Relaxed structures from a DFT study of N at the Σ5 (310)[001] symmetric tilt grain boundary in fcc Rh

They can include metastable forms and reference structures, such as a clean host or a free molecule. Learned potentials proposed many of the starting structures, and made any amorphous part.

A slab (NRh152), relaxed in r2SCAN with the first 24 atoms held:
153
Lattice="7.6012 6.0093 0 -7.6012 6.0093 0 0 0 35.29" pbc="T T F"
Rh -1.902 2.07 15.888
Rh 1.899 2.069 15.888
Rh -1.902 8.079 15.888
Rh 1.899 8.079 15.888
Rh -3.802 3.863 16.633
Rh -0.002 3.863 16.633
Rh 3.799 3.863 16.633
Rh -0.002 9.872 16.633
Rh -5.702 5.768 17.058
Rh -1.902 5.768 17.058
Rh 1.899 5.768 17.058
Rh 5.699 5.768 17.058
Rh -1.902 2.848 18.229
Rh 1.899 2.848 18.229
Rh -1.902 8.857 18.229
Rh 1.899 8.857 18.229
Rh -0.002 0.94 18.611
Rh -3.802 6.949 18.611
Rh -0.002 6.949 18.611
Rh 3.799 6.949 18.611
Rh -5.702 5.164 19.42
Rh -1.902 5.164 19.42
Rh 1.899 5.164 19.42
Rh 5.699 5.164 19.42
N -0.006 3.768 5.903
Rh -1.761 3.279 6.393
Rh 1.751 3.283 6.393
Rh -1.923 9.299 6.49
Rh 1.912 9.298 6.489
Rh -0.005 5.353 6.887
Rh -3.781 5.046 7.039
Rh 3.773 5.048 7.039
Rh -0.007 11.055 7.043
Rh -5.707 6.853 7.588
Rh -1.954 6.907 7.577
Rh 1.944 6.906 7.579
Rh 5.697 6.854 7.588
Rh -3.857 8.673 8.089
Rh -0.004 8.659 8.119
Rh 3.843 8.674 8.091
Rh -0.005 2.616 8.227
Rh -1.899 4.506 8.759
Rh 1.887 4.507 8.758
Rh -1.921 10.487 8.752
Rh 1.91 10.487 8.75
Rh -0.003 0.282 9.369
Rh -3.807 6.322 9.359
Rh -0.005 6.298 9.36
Rh 3.798 6.323 9.36
Rh -1.904 2.078 9.953
Rh 1.897 2.078 9.953
Rh -1.896 8.094 9.96
Rh 1.888 8.094 9.96
Rh -3.795 3.877 10.55
Rh 3.788 3.878 10.55
Rh -0.006 9.902 10.547
Rh -0.005 3.885 10.556
Rh -5.697 5.671 11.141
Rh -1.899 5.676 11.135
Rh 1.892 5.676 11.136
Rh 5.691 5.671 11.14
Rh -0.003 1.468 11.768
Rh -3.799 7.481 11.762
Rh -0.003 7.493 11.762
Rh 3.792 7.482 11.763
Rh -1.903 3.262 12.367
Rh 1.897 3.262 12.366
Rh -1.909 9.281 12.359
Rh 1.904 9.281 12.359
Rh -3.797 5.071 12.949
Rh 3.791 5.072 12.948
Rh -0.003 5.064 12.954
Rh -0.003 11.078 12.951
Rh -5.703 6.867 13.544
Rh -1.896 6.867 13.537
Rh 1.888 6.866 13.537
Rh 5.695 6.867 13.544
Rh -0.003 2.662 14.165
Rh -3.801 8.67 14.161
Rh -0.003 8.676 14.163
Rh 3.795 8.671 14.161
Rh -1.901 4.474 14.779
Rh 1.898 4.473 14.78
Rh -1.903 10.485 14.78
Rh 1.899 10.484 14.78
Rh -0.001 0.262 15.371
Rh -3.801 6.27 15.372
Rh -0.002 6.273 15.375
Rh 3.799 6.27 15.371
Rh -3.802 3.355 19.917
Rh -0.001 3.355 19.917
Rh 3.8 3.355 19.917
Rh -0.001 9.364 19.917
Rh -1.902 1.558 20.497
Rh 1.899 1.558 20.497
Rh -1.901 7.568 20.498
Rh 1.899 7.568 20.497
Rh -3.804 5.757 21.127
Rh -0.003 5.757 21.127
Rh 3.798 5.757 21.127
Rh -0.003 11.766 21.127
Rh -1.903 3.952 21.748
Rh 1.897 3.952 21.748
Rh -1.904 9.961 21.748
Rh 1.897 9.961 21.748
Rh -0.003 2.15 22.333
Rh -3.803 8.159 22.333
Rh -0.003 8.159 22.334
Rh 3.798 8.159 22.333
Rh -5.703 6.359 22.925
Rh -1.903 6.359 22.925
Rh 1.898 6.359 22.925
Rh 5.699 6.359 22.925
Rh -3.804 4.565 23.527
Rh -0.003 4.565 23.527
Rh 3.797 4.565 23.527
Rh -0.003 10.574 23.527
Rh -1.903 2.757 24.146
Rh 1.897 2.757 24.146
Rh -1.903 8.766 24.146
Rh 1.897 8.767 24.146
Rh -0.004 0.966 24.732
Rh -3.805 6.975 24.732
Rh -0.004 6.975 24.732
Rh 3.796 6.975 24.732
Rh -5.705 5.17 25.341
Rh -1.904 5.17 25.341
Rh 1.897 5.17 25.341
Rh 5.697 5.17 25.341
Rh -3.805 3.395 25.922
Rh -0.004 3.395 25.922
Rh 3.797 3.395 25.922
Rh -0.004 9.404 25.922
Rh -1.906 1.577 26.529
Rh 1.895 1.577 26.529
Rh -1.906 7.586 26.529
Rh 1.895 7.587 26.529
Rh -3.806 5.745 27.168
Rh -0.005 5.745 27.168
Rh 3.795 5.745 27.168
Rh -0.005 11.754 27.168
Rh -1.905 3.954 27.714
Rh 1.896 3.954 27.714
Rh -1.905 9.963 27.714
Rh 1.896 9.963 27.714
Rh -0.005 2.141 28.245
Rh -3.806 8.15 28.245
Rh -0.005 8.15 28.245
Rh 3.796 8.15 28.245
Rh -5.706 6.385 28.793
Rh -1.905 6.385 28.793
Rh 1.895 6.385 28.793
Rh 5.696 6.385 28.793
